Relaxed structures from a DFT study of interstitial H near the interface of ZrO2/SiO2 on Si(001)

They can include metastable forms and reference structures, such as a clean host or a free molecule. Learned potentials proposed many of the starting structures, and made any amorphous part.

A periodic cell (H5O130Si122Zr33, charge -1), relaxed in HSE06:
290
Lattice="10.8885 0 0 0 10.8885 0 1.0815 -0.3679 38.1182" pbc="T T T"
O 2.877 2.702 0.199
Si 4.051 3.829 0.308
O 8.338 8.095 0.252
Si 9.48 9.248 0.283
Si 1.613 1.706 0.44
Si 2.021 7.032 0.379
Si 7.215 6.956 0.517
Si 4.122 9.371 0.453
Si 7.524 1.777 0.588
Si 9.193 3.552 0.644
Si 2.843 0.032 1.646
Si 0.261 8.125 1.559
Si 8.498 -0.003 1.732
Si 5.69 2.758 1.678
Si 3.04 5.442 1.729
Si 8.318 5.364 1.822
Si 5.649 8.173 1.772
Si 0.118 2.735 1.877
Si 4.289 1.357 3.002
Si 9.802 6.772 3.014
Si 1.544 9.505 3.021
Si 1.577 4.136 3.085
Si 4.354 6.777 3.146
Si 7.052 9.552 3.069
Si 9.797 1.268 3.214
Si 6.94 4.08 3.183
Si 5.646 0.003 4.404
Si 2.943 2.718 4.394
Si 8.421 8.142 4.386
Si 2.927 8.164 4.405
Si 8.365 2.681 4.458
Si 0.229 5.465 4.455
Si 0.27 10.81 4.513
Si 5.656 5.442 4.555
Si 1.621 1.348 5.804
Si 6.997 1.337 5.802
Si 4.264 4.056 5.824
Si 9.75 4.066 5.791
Si 1.582 6.819 5.8
Si 7.073 6.812 5.82
Si 4.301 9.517 5.781
Si 9.749 9.471 5.816
Si 8.376 -0.031 7.133
Si 0.229 2.702 7.149
Si 2.966 -0.007 7.174
Si 5.651 2.704 7.156
Si 2.923 5.447 7.154
Si 8.408 5.423 7.178
Si 0.22 8.131 7.181
Si 5.678 8.165 7.155
Si 9.731 1.335 8.492
Si 4.329 1.353 8.541
Si 1.576 4.088 8.511
Si 7.014 4.056 8.513
Si 4.31 6.783 8.509
Si 1.586 9.502 8.512
Si 7.043 9.518 8.525
Si 9.759 6.778 8.555
Si 11.072 -0.05 9.842
Si 5.707 -0.003 9.887
Si 8.361 2.68 9.867
Si 2.972 2.759 9.855
Si 5.663 5.418 9.877
Si 11.111 5.414 9.905
Si 8.381 8.142 9.898
Si 2.967 8.156 9.871
Si 1.578 1.35 11.085
Si 9.693 4.056 11.215
Si 1.603 6.794 11.231
Si 7.002 6.78 11.247
Si 4.369 9.507 11.217
Si 7.039 1.334 11.304
Si 4.335 4.08 11.293
Si 9.723 9.505 11.278
Si 2.982 0.06 12.418
Si 11.074 2.625 12.44
Si 8.345 5.42 12.607
Si 2.986 5.496 12.622
Si 11.126 8.142 12.591
Si 8.343 -0.072 12.702
Si 5.694 2.705 12.682
Si 5.693 8.15 12.651
Si 1.544 4.017 13.709
Si 1.69 9.573 13.757
Si 4.291 1.288 13.948
Si 9.801 1.287 13.928
Si 9.745 6.786 13.942
Si 7.024 4.08 14.08
Si 4.274 6.892 14.079
Si 7.019 9.451 14.163
Si 2.631 2.5 15.077
Si 10.947 5.146 15.075
Si 0.573 0.152 15.166
Si 8.749 2.905 15.222
Si 3.303 8.758 15.241
Si 5.117 10.377 15.246
Si 5.865 5.742 15.363
Si 8.263 7.826 15.475
O 1.573 1.368 15.582
O 9.86 4.04 15.656
O 7.09 6.739 15.759
H 0.851 5.765 16.157
O 3.021 3.316 16.419
H 5.401 -0.081 16.643
O 8.266 2.098 16.557
O 11.223 10.236 16.569
O 2.519 8.671 16.701
O 5.134 5.426 16.777
O 8.942 8.097 16.944
Si 1.31 9.367 17.558
O 6.457 3.461 17.703
Si 7.865 2.708 18.014
Si 2.57 3.375 17.977
O 10.062 5.931 17.985
O 1.063 4.004 18.105
Si 5.343 4.561 18.127
Si 9.813 7.514 18.202
O 11.255 8.241 18.216
O 9.196 3.534 18.468
O 2.605 1.894 18.583
O 3.845 4.156 18.629
Si 10.491 4.517 18.67
O 1.958 10.27 18.723
O 7.456 1.615 19.096
O 6.061 5.31 19.347
H 5.466 7.925 19.327
Si 2.019 0.768 19.57
O 9.048 7.764 19.621
O 11.395 1.24 19.934
O 6.583 10.245 20.125
O 10.683 4.745 20.241
Si 7.494 0.654 20.395
O 9.076 0.305 20.566
O 2.873 0.632 20.917
Si 6.385 5.062 20.907
Zr 5.899 8.606 20.974
Si 10.37 1.044 21.148
O 7.83 4.445 21.228
Si 9.166 7.998 21.233
O 5.253 4.082 21.548
O 6.314 6.544 21.559
O 10.321 8.952 21.672
O 7.055 1.341 21.776
O 3.345 5.843 21.756
Zr 9.732 4.489 21.906
O 7.752 8.506 21.916
O 10.06 2.438 21.974
O 9.303 6.593 22.087
O 4.22 8.345 22.085
O 1.614 7.775 22.194
O 2.817 3.219 22.267
Si 3.886 4.412 22.311
O 11.019 0.292 22.425
Si 3.065 7.254 22.484
O 4.994 -0.198 22.764
Zr 3.209 1.038 22.837
O 11.294 4.846 23.241
Zr 0.677 9.252 23.2
Zr 7.55 6.691 23.368
O 2.522 10.024 23.453
Zr 6.461 0.963 23.627
O 4.846 2.166 23.798
O 1.6 1.837 23.854
O 6.467 5.068 23.947
O 3.825 4.678 23.953
O 8.855 4.922 24.016
Zr 10.438 1.574 24.055
O 8.42 2.08 24.136
O 3.34 7.252 24.146
O 5.895 7.639 24.182
Zr 4.471 9.282 24.179
Zr 1.853 3.837 24.255
Zr 10.421 6.052 24.83
O 11.457 7.856 24.752
O 10.619 -0.239 24.857
O 8.716 7.475 24.86
O 6.3 10.18 24.898
Zr 7.527 3.671 25.135
Zr 5.037 5.987 25.105
O 3.758 0.395 25.248
O 10.987 3.124 25.369
O 1.369 5.526 25.574
O 6.567 1.709 25.67
Zr 4.532 2.278 25.897
O 2.694 3.078 26.029
O 5.608 4.082 26.08
Zr 2.146 7.358 26.106
O 3.705 8.816 26.102
O 6.7 6.318 26.483
O 3.754 6.077 26.645
O 8.599 9.789 26.642
O 9.759 6.03 26.708
Zr 6.808 -0.188 26.816
Zr 8.297 7.611 26.865
Zr 10.522 10.45 26.904
O 1.47 0.816 27.011
O 1.281 9.155 27.002
Zr 3.041 10.498 27.014
O 7.989 3.772 27.055
O 9.937 1.489 27.172
Zr 0.929 2.76 27.25
O 4.729 0.901 27.515
O 6.457 8.891 27.688
Zr 6.495 4.929 28.017
O 9.982 7.966 28.134
O 1.891 6.902 28.188
O 7.277 1.131 28.313
O 10.383 3.948 28.342
Zr 8.88 2.508 28.534
O 2.234 3.799 28.469
O 4.91 3.653 28.576
Zr 3.344 5.506 28.623
O 8.028 6.195 28.692
Zr 9.954 5.904 28.865
O 5.198 6.412 28.994
O 2.812 9.689 29.01
O 10.628 10.359 29.022
Zr 0.839 8.542 29.113
Zr 5.606 1.863 29.347
Zr 5.775 8.357 29.523
O 0.895 1.901 29.553
O 7.288 3.459 29.569
O 5.404 10.515 29.855
O 3.723 1.521 30.057
O 11.045 6.986 30.265
O 9.238 1.868 30.438
Zr 2.355 2.987 30.355
O 2.89 5.13 30.528
O 7.379 8.253 30.541
Zr 10.886 0.505 30.743
Zr 3.591 10.37 30.676
O 9.549 4.635 30.961
O 0.952 9.384 31.038
O 4.437 8.495 31.075
O 5.855 2.492 31.435
Zr 7.921 3.249 31.557
O 1.951 0.878 31.797
O 1.08 3.709 31.855
Si 7.715 8.442 32.105
O 3.533 3.416 32.235
Si 10.596 4.508 32.166
O 7.09 4.941 32.279
Zr 11.169 7.904 32.298
O 2.428 7.234 32.44
O 9.181 7.898 32.369
O 9.887 0.093 32.458
O 7.46 9.981 32.507
Zr 2.531 5.205 32.624
Si 4.837 2.613 32.696
O 7.847 1.735 32.833
O 11.242 5.846 32.784
O 6.541 7.607 32.942
O 3.216 9.862 32.894
Si 8.423 0.264 33.107
O 4.25 1.15 33.103
Zr 4.086 7.983 33.136
Si 2.748 0.496 33.174
O 4.764 5.971 33.162
O 9.833 3.607 33.313
Si 6.407 5.962 33.286
O 5.437 3.315 34.048
O 11.196 8.713 34.127
O 1.932 0.793 34.506
O 2.442 5.229 34.596
O 8.284 0.078 34.735
O 7.216 5.854 34.704
Si 10.023 3.444 34.953
O 3.434 7.636 35.01
O 11.54 2.888 35.331
O 8.835 2.504 35.481
O 9.65 4.906 35.53
O 9.28 7.458 35.461
O 3.508 2.523 35.561
Si 5.13 2.786 35.566
Si 2.464 6.473 35.619
Si 10.772 8.135 35.557
O 6.232 1.576 35.716
Si 1.979 1.941 35.651
Si 8.502 6.057 35.678
Si 7.842 1.247 35.751
O 11.852 6.998 35.941
O 5.452 3.775 36.83
O 10.811 9.208 36.813
O 1.898 1.23 37.112
O 2.893 5.894 37.086
O 7.867 6.001 37.177
O 8.169 0.778 37.258
H 10.76 3.612 37.439
H 5.855 9.579 37.366
O 4.12 7.875 38.102

A periodic cell (H9O260Si244Zr66, charge +1), relaxed in HSE06:
579
Lattice="10.8885 10.8885 0 -10.8885 10.8885 0 1.0815 -0.3679 38.1182" pbc="T T T"
O -2.567 8.105 0.239
O -8.032 13.606 0.179
O 2.855 13.606 0.177
O -2.567 18.993 0.239
Si -1.425 9.258 0.287
Si -6.855 14.728 0.301
Si 4.033 14.729 0.299
Si -1.425 20.147 0.288
Si 1.596 1.718 0.429
Si 2.006 7.042 0.386
Si -6.784 9.38 0.448
Si 4.105 9.38 0.448
Si 1.596 12.607 0.428
Si 2.005 17.93 0.387
Si -3.685 6.964 0.515
Si -3.685 17.853 0.515
Si -1.71 3.565 0.638
Si -3.381 12.676 0.591
Si 7.507 12.676 0.59
Si -1.711 14.454 0.638
Si 0.245 8.137 1.565
Si -8.062 10.934 1.64
Si 2.826 10.935 1.639
Si 0.244 19.025 1.565
Si 3.025 5.45 1.732
Si -2.41 10.896 1.734
Si 8.479 10.897 1.734
Si -5.217 13.658 1.677
Si 5.671 13.659 1.675
Si 3.025 16.338 1.731
Si -2.581 5.376 1.821
Si -5.255 8.182 1.767
Si 5.633 8.183 1.767
Si -2.58 16.265 1.822
Si 0.102 2.749 1.87
Si 0.102 13.638 1.87
Si -1.103 6.785 3.014
Si -9.363 9.524 3.016
Si 1.526 9.525 3.015
Si -6.619 12.258 2.996
Si 4.269 12.259 2.995
Si -1.103 17.673 3.014
Si 1.558 4.149 3.082
Si -6.551 6.79 3.142
Si 4.337 6.791 3.142
Si -3.858 9.562 3.066
Si 7.031 9.563 3.066
Si 1.558 15.036 3.082
Si -1.108 1.284 3.209
Si -3.969 4.098 3.174
Si -1.107 12.172 3.208
Si -3.968 14.987 3.176
Si -7.98 8.181 4.402
Si -2.486 8.155 4.387
Si 2.908 8.182 4.402
Si -5.263 10.906 4.402
Si 5.626 10.908 4.401
Si -7.964 13.619 4.394
Si 2.926 13.62 4.393
Si -2.486 19.045 4.387
Si -2.545 2.699 4.45
Si 0.21 5.478 4.456
Si -10.636 10.826 4.511
Si 0.253 10.827 4.512
Si -2.543 13.588 4.453
Si 0.211 16.367 4.456
Si -5.251 5.458 4.552
Si -5.251 16.346 4.552
Si -1.165 4.084 5.785
Si 4.245 4.074 5.819
Si -3.837 6.826 5.819
Si 1.563 6.838 5.795
Si -6.608 9.534 5.777
Si -1.156 9.488 5.811
Si 4.28 9.537 5.776
Si -3.911 12.243 5.796
Si 6.978 12.244 5.796
Si -9.289 12.252 5.801
Si 1.603 12.252 5.801
Si -1.159 14.971 5.788
Si 4.248 14.961 5.82
Si -3.836 17.716 5.818
Si 1.564 17.724 5.796
Si -1.156 20.376 5.812
Si 0.2 2.717 7.142
Si -2.531 10.875 7.129
Si 8.359 10.878 7.129
Si 0.211 13.609 7.146
Si -2.502 5.441 7.18
Si 2.903 5.465 7.151
Si -5.233 8.181 7.153
Si 0.202 8.15 7.183
Si 5.657 8.186 7.151
Si -7.945 10.896 7.174
Si 2.948 10.9 7.177
Si -5.259 13.608 7.154
Si 5.635 13.611 7.156
Si -2.5 16.33 7.178
Si 2.907 16.353 7.152
Si 0.203 19.038 7.182
Si -1.18 1.353 8.494
Si -3.893 4.074 8.516
Si 1.539 4.111 8.495
Si -6.598 6.801 8.51
Si 4.287 6.808 8.502
Si -9.324 9.521 8.517
Si -3.867 9.536 8.517
Si 1.566 9.523 8.515
Si 7.022 9.54 8.517
Si -1.174 12.24 8.486
Si -6.585 12.259 8.537
Si 4.312 12.261 8.539
Si -3.896 14.965 8.508
Si 1.559 14.994 8.506
Si -1.152 6.801 8.554
Si -1.15 17.686 8.554
Si 2.919 2.77 9.834
Si 0.164 10.863 9.847
Si 11.047 10.857 9.848
Si -5.242 5.44 9.881
Si 0.197 5.434 9.904
Si 5.64 5.441 9.87
Si -7.942 8.173 9.877
Si -2.532 8.168 9.899
Si 2.947 8.177 9.877
Si 8.364 8.173 9.895
Si -5.209 10.896 9.882
Si 5.695 10.909 9.887
Si -2.547 13.587 9.86
Si 8.343 13.589 9.876
Si 2.956 13.67 9.855
Si 0.211 16.325 9.902
Si 1.545 1.371 11.095
Si 1.57 12.256 11.086
Si -1.211 4.078 11.222
Si -3.905 6.807 11.247
Si 1.57 6.82 11.231
Si 6.975 6.816 11.233
Si -6.541 9.522 11.224
Si 4.356 9.53 11.212
Si -1.202 14.953 11.201
Si 1.583 17.701 11.242
Si 4.266 4.115 11.25
Si -1.189 9.533 11.283
Si 9.699 9.528 11.291
Si -3.87 12.239 11.288
Si 7.023 12.241 11.312
Si 4.318 14.988 11.294
Si -7.94 10.958 12.419
Si 2.977 10.972 12.424
Si 0.198 13.552 12.444
Si 0.162 2.646 12.46
Si -2.557 5.455 12.604
Si 2.94 5.514 12.626
Si 0.208 8.166 12.603
Si -5.298 13.58 12.608
Si -2.52 16.362 12.572
Si 2.975 16.408 12.627
Si 0.216 19.05 12.605
Si -5.213 8.171 12.661
Si 5.681 8.184 12.658
Si -2.597 10.825 12.713
Si 8.329 10.846 12.724
Si 5.679 13.617 12.687
Si 1.518 4.038 13.734
Si 1.553 14.928 13.733
Si -9.232 9.597 13.775
Si 1.688 9.583 13.751
Si -1.036 12.122 13.881
Si -4.102 15.163 13.859
Si -1.164 6.809 13.959
Si -6.642 12.188 13.954
Si 4.281 12.201 13.958
Si 9.777 12.206 13.96
Si -1.159 17.697 13.977
Si -6.635 6.917 14.088
Si 4.212 6.954 14.058
Si 7.01 15.005 14.064
Si -3.894 9.461 14.192
Si 7.005 9.475 14.18
H -3.281 14.21 14.814
Si 2.606 2.521 15.1
Si 0.039 5.176 15.099
Si 2.629 13.404 15.108
Si 0.077 16.069 15.093
Si 0.552 0.18 15.195
Si -2.169 2.959 15.232
Si -7.618 8.774 15.249
Si 0.608 11.033 15.183
Si 3.28 8.795 15.257
Si -5.799 10.399 15.255
Si 5.105 10.406 15.263
Si -5.036 5.76 15.361
Si 5.782 5.838 15.36
Si -1.864 13.617 15.395
Si -2.64 7.833 15.51
Si 8.236 7.842 15.51
O 1.551 1.394 15.623
O 1.545 12.291 15.618
O -1.052 4.079 15.692
O -1.012 14.941 15.707
O 7.057 6.749 15.784
O -3.827 6.761 15.8
H 0.828 5.797 16.183
H 0.842 16.683 16.196
O 3.043 3.318 16.442
O 3.031 14.213 16.452
O 0.334 10.241 16.586
O 8.183 13.082 16.569
O 0.32 21.141 16.597
O 2.505 8.663 16.722
H -5.52 10.844 16.651
H 5.386 10.832 16.663
O -2.539 12.955 16.688
O 2.494 19.551 16.717
O 5.105 5.416 16.767
O 5.127 16.29 16.771
O -1.967 8.086 16.992
O -1.988 18.972 16.994
Si 1.3 9.366 17.58
Si 1.293 20.262 17.574
O -4.336 14.454 17.786
O 6.509 14.462 17.948
Si 2.604 3.371 18
O -0.827 5.927 18.045
Si 2.596 14.277 18.011
O -0.83 16.827 18.044
O 1.103 4.012 18.142
Si -2.982 13.628 18.118
Si 7.886 13.621 18.07
O 1.085 14.903 18.145
Si -5.528 15.503 18.145
Si -1.089 7.512 18.247
Si 5.334 15.542 18.183
Si -1.097 18.414 18.249
O 0.347 8.256 18.256
O 0.338 19.152 18.25
O -1.631 3.487 18.531
O -8.239 12.778 18.609
O 2.65 12.794 18.617
O -1.636 14.413 18.572
O 3.889 4.144 18.655
Si -0.361 4.511 18.706
O -8.914 10.262 18.736
O 1.973 10.273 18.73
O 3.848 15.084 18.672
Si -0.354 15.431 18.734
O 7.479 12.424 19.047
O -3.473 12.504 19.131
O 5.999 5.495 19.335
O -4.95 5.581 19.36
Si -8.826 11.644 19.583
Si 2.065 11.652 19.583
O -1.858 7.765 19.674
O -1.862 18.661 19.677
O 0.562 1.247 19.967
O 0.565 12.143 19.969
O -4.249 10.14 20.063
O 6.644 10.119 20.053
O -0.163 4.749 20.279
Si 7.532 11.464 20.336
O -0.146 15.674 20.299
Si -3.363 11.477 20.369
O -1.768 11.176 20.5
O 9.12 11.153 20.531
Si -4.511 5.219 20.882
O -7.945 11.484 20.921
O 2.944 11.484 20.918
Si -4.499 16.082 20.883
Si -0.5 1.032 21.143
Si -0.501 11.927 21.141
O -3.064 4.571 21.15
O -3.057 15.436 21.172
Si -1.684 8.011 21.277
Si -1.687 18.902 21.281
Zr -4.914 8.84 21.388
Zr 5.975 8.833 21.38
O -5.602 15.062 21.52
O 5.288 15.072 21.52
O -4.527 6.687 21.581
O 6.363 6.674 21.552
O -0.506 8.964 21.645
O 7.069 12.122 21.726
O -0.51 19.851 21.659
O 3.26 5.775 21.762
O -3.794 12.112 21.774
O 3.257 16.666 21.769
Zr -1.169 4.48 21.897
Zr -1.161 15.371 21.915
O -0.856 2.423 21.959
O 4.134 8.248 21.954
O -6.752 8.251 21.962
O -0.854 13.316 21.959
O -1.565 6.609 22.133
O -3.029 8.599 22.078
O 7.854 8.592 22.083
O -1.569 17.496 22.13
O 2.866 3.165 22.245
O 2.866 14.055 22.245
Si 3.9 4.386 22.288
O 1.548 7.693 22.255
Si 3.901 15.277 22.289
O 1.55 18.587 22.261
O 0.151 0.29 22.43
O 0.137 11.177 22.429
Si 3.019 7.199 22.472
Si 3.02 18.091 22.478
O -5.514 10.304 22.685
O 5.373 10.303 22.669
Zr -7.736 11.934 22.845
Zr 3.151 11.937 22.843
O 0.396 4.811 23.236
Zr 0.69 9.236 23.21
O 0.402 15.705 23.245
Zr 0.691 20.127 23.218
Zr -3.307 6.658 23.411
O -8.304 9.975 23.377
O 2.581 9.976 23.368
Zr -3.308 17.548 23.407
Zr 6.584 11.765 23.627
Zr -4.306 11.758 23.661
O -6.003 12.845 23.697
O 4.886 12.845 23.686
O 1.607 1.828 23.819
O 1.604 12.717 23.814
O 3.859 4.614 23.938
O -4.416 5.044 23.942
O 3.86 15.5 23.941
O -4.415 15.935 23.94
O -2.031 4.894 24.019
O -2.028 15.782 24.02
Zr -0.453 1.556 24.06
O 3.349 7.227 24.138
O -5.004 7.64 24.141
O 5.883 7.639 24.128
Zr -0.453 12.442 24.065
O -2.47 12.908 24.12
O 8.416 12.906 24.101
O 3.349 18.115 24.144
Zr 4.432 9.226 24.24
Zr 1.855 3.842 24.256
Zr -6.457 9.222 24.25
Zr 1.858 14.729 24.262
Zr -0.464 6.041 24.834
O 0.574 7.848 24.777
Zr -0.463 16.931 24.841
O 0.574 18.737 24.784
O -2.164 7.463 24.877
O -0.245 10.634 24.855
O 10.643 10.636 24.854
O -2.167 18.347 24.876
O -4.657 10.168 25.012
O 6.233 10.175 24.992
Zr 5.035 5.954 25.102
Zr -3.375 14.532 25.148
Zr 7.514 14.529 25.145
Zr 5.037 16.84 25.105
O -7.173 11.215 25.201
O 3.714 11.216 25.19
O 0.118 3.086 25.358
O 0.121 13.973 25.361
O 1.38 5.496 25.558
O 6.583 12.59 25.634
O 1.38 16.383 25.567
O -4.307 12.59 25.651
Zr -6.35 13.1 25.844
Zr 4.543 13.097 25.835
O 2.715 3.034 25.996
O 2.718 13.918 25.997
Zr 2.14 7.325 26.139
O 3.71 8.775 26.141
O -5.296 14.922 26.052
O 5.594 14.918 26.054
Zr 2.142 18.213 26.145
O -7.177 8.774 26.151
O -4.185 6.286 26.454
O 6.701 6.289 26.453
O 3.756 6.042 26.635
O -2.284 9.781 26.641
O 8.606 9.778 26.635
O 3.757 16.929 26.639
O -1.102 6.016 26.71
O -1.106 16.905 26.713
Zr -2.583 7.597 26.892
Zr 8.304 7.598 26.892
Zr -0.366 10.435 26.923
Zr 10.523 10.435 26.922
Zr -4.08 10.661 26.895
Zr 6.811 10.665 26.875
O 1.477 0.797 27.006
O -2.894 3.763 27.043
O 1.286 9.14 27.012
Zr -7.859 10.476 27.046
Zr 3.03 10.476 27.04
O 1.477 11.684 27.005
O -2.895 14.655 27.045
O 1.286 20.029 27.015
O -0.95 1.476 27.169
O -0.949 12.366 27.173
Zr 0.941 2.739 27.265
Zr 0.943 13.627 27.268
O -6.172 11.787 27.475
O 4.719 11.784 27.466
O -4.385 8.835 27.709
O 6.499 8.843 27.702
Zr -4.381 4.923 28.022
Zr -4.383 15.816 28.022
O -0.905 7.955 28.14
O -0.907 18.843 28.141
O 1.897 6.88 28.19
O 1.901 17.771 28.195
O -0.492 3.938 28.332
O -3.617 12.039 28.321
O 7.269 12.038 28.311
O -0.492 14.829 28.334
O 2.259 3.768 28.453
Zr -1.992 13.393 28.55
Zr 8.896 13.39 28.547
O 2.259 14.657 28.454
Zr 3.361 5.479 28.638
O -5.967 14.562 28.59
O 4.922 14.561 28.592
Zr 3.364 16.366 28.641
O -2.854 6.194 28.676
O -2.858 17.087 28.676
Zr -0.923 5.887 28.884
Zr -0.926 16.777 28.888
O -5.677 6.397 28.99
O 5.208 6.401 28.986
O -8.091 9.695 29.026
O 2.802 9.693 29.019
O -0.26 10.347 29.02
O 10.627 10.348 29.02
Zr 0.839 8.53 29.131
Zr 0.837 19.419 29.133
Zr -5.278 12.781 29.357
Zr 5.61 12.776 29.355
O 0.891 1.89 29.532
Zr 5.787 8.336 29.547
O 0.892 12.779 29.53
Zr -5.1 8.33 29.552
O -3.584 14.362 29.565
O 7.305 14.358 29.563
O -5.475 10.496 29.807
O 5.412 10.5 29.809
O -7.154 12.408 30.043
O 3.732 12.407 30.038
O 0.164 6.97 30.264
O 0.163 17.857 30.265
Zr 2.345 2.971 30.362
O -1.642 12.755 30.439
O 9.244 12.752 30.437
Zr 2.346 13.859 30.363
O 2.876 5.112 30.52
O 2.876 16 30.521
O -3.495 8.226 30.558
O 7.39 8.23 30.555
Zr -7.269 10.369 30.68
Zr 3.616 10.369 30.677
Zr 0.001 11.383 30.754
Zr 10.888 11.382 30.755
O -1.33 4.642 30.937
O -1.331 15.532 30.937
O 0.929 9.377 31.044
O 0.923 20.264 31.047
O -6.444 8.493 31.076
O 4.444 8.495 31.073
O -5.032 13.39 31.422
O 5.855 13.389 31.42
Zr -2.963 14.144 31.575
Zr 7.926 14.143 31.572
O 1.952 0.878 31.776
O 1.953 11.768 31.775
O 1.073 3.697 31.854
O 1.072 14.585 31.854
Si -3.169 8.427 32.126
Si 7.717 8.429 32.123
O 3.53 3.408 32.225
Si -0.295 4.508 32.157
O 3.529 14.295 32.225
Si -0.295 15.396 32.156
O -3.805 4.943 32.271
Zr 0.282 7.9 32.326
O -3.804 15.832 32.273
Zr 0.279 18.787 32.328
O 2.431 7.227 32.436
O -1.705 7.88 32.386
O 2.429 18.115 32.438
O -1.708 18.768 32.383
O -3.425 9.971 32.505
O 7.463 9.973 32.504
O -1.006 10.984 32.456
O 9.882 10.986 32.458
Zr 2.532 5.198 32.64
Zr 2.531 16.085 32.641
Si -6.052 13.497 32.69
Si 4.837 13.496 32.689
O 0.357 5.839 32.782
O -3.055 12.614 32.816
O 7.833 12.615 32.816
O 0.356 16.726 32.783
O 6.53 7.603 32.949
O -7.683 9.857 32.876
O 3.204 9.857 32.874
O -4.356 7.602 32.952
Si -2.472 11.148 33.111
Si 8.416 11.149 33.11
O -6.635 12.023 33.064
O 4.254 12.023 33.064
O 4.754 5.965 33.159
Zr -6.811 7.977 33.159
Zr 4.079 7.979 33.157
Si -8.144 11.382 33.162
Si 2.745 11.382 33.161
O 4.755 16.854 33.16
O -1.085 3.611 33.288
Si -4.49 5.955 33.292
Si 6.398 5.957 33.291
O -1.086 14.499 33.287
O -5.455 14.197 34.037
O 5.434 14.197 34.036
O 0.303 8.72 34.134
O 0.301 19.609 34.135
O 1.926 0.795 34.487
O 1.926 11.685 34.485
O 2.435 5.23 34.599
O 2.434 16.117 34.6
O -3.681 5.844 34.704
O -2.615 10.968 34.733
O 8.272 10.968 34.733
O -3.683 16.735 34.704
Si -0.882 3.445 34.938
Si -0.883 14.334 34.938
O 3.421 7.633 35.01
O 3.419 18.521 35.012
O 0.637 2.887 35.3
O 0.636 13.776 35.298
O 3.496 2.526 35.533
O -1.244 4.91 35.508
O -1.621 7.462 35.452
O -2.074 13.396 35.458
O 3.495 13.415 35.532
O 8.815 13.396 35.458
O -1.246 15.798 35.506
O -1.623 18.351 35.452
Si 1.967 1.945 35.637
Si 2.448 6.471 35.631
Si -0.132 8.14 35.566
Si 1.966 12.834 35.636
Si -5.769 13.675 35.563
Si 5.119 13.676 35.561
Si 2.446 17.359 35.632
Si -0.133 19.029 35.567
Si -2.394 6.058 35.678
O -4.671 12.463 35.707
O 6.217 12.464 35.707
Si -2.395 16.947 35.678
Si -3.06 12.139 35.751
Si 7.828 12.139 35.751
O 0.946 6.996 35.932
O 0.944 17.884 35.932
O -0.086 9.215 36.814
O -5.45 14.67 36.82
O 5.437 14.671 36.818
O -0.086 20.103 36.815
O 1.884 1.239 37.096
O 2.876 5.899 37.093
O 1.884 12.128 37.094
O 2.873 16.786 37.094
O -3.024 5.999 37.174
O -3.025 16.886 37.175
O -2.731 11.68 37.256
O 8.157 11.679 37.255
H -0.147 3.625 37.429
H -5.055 9.586 37.358
H 5.834 9.587 37.357
H -0.149 14.514 37.429
O -6.788 7.883 38.096
O 4.101 7.884 38.095
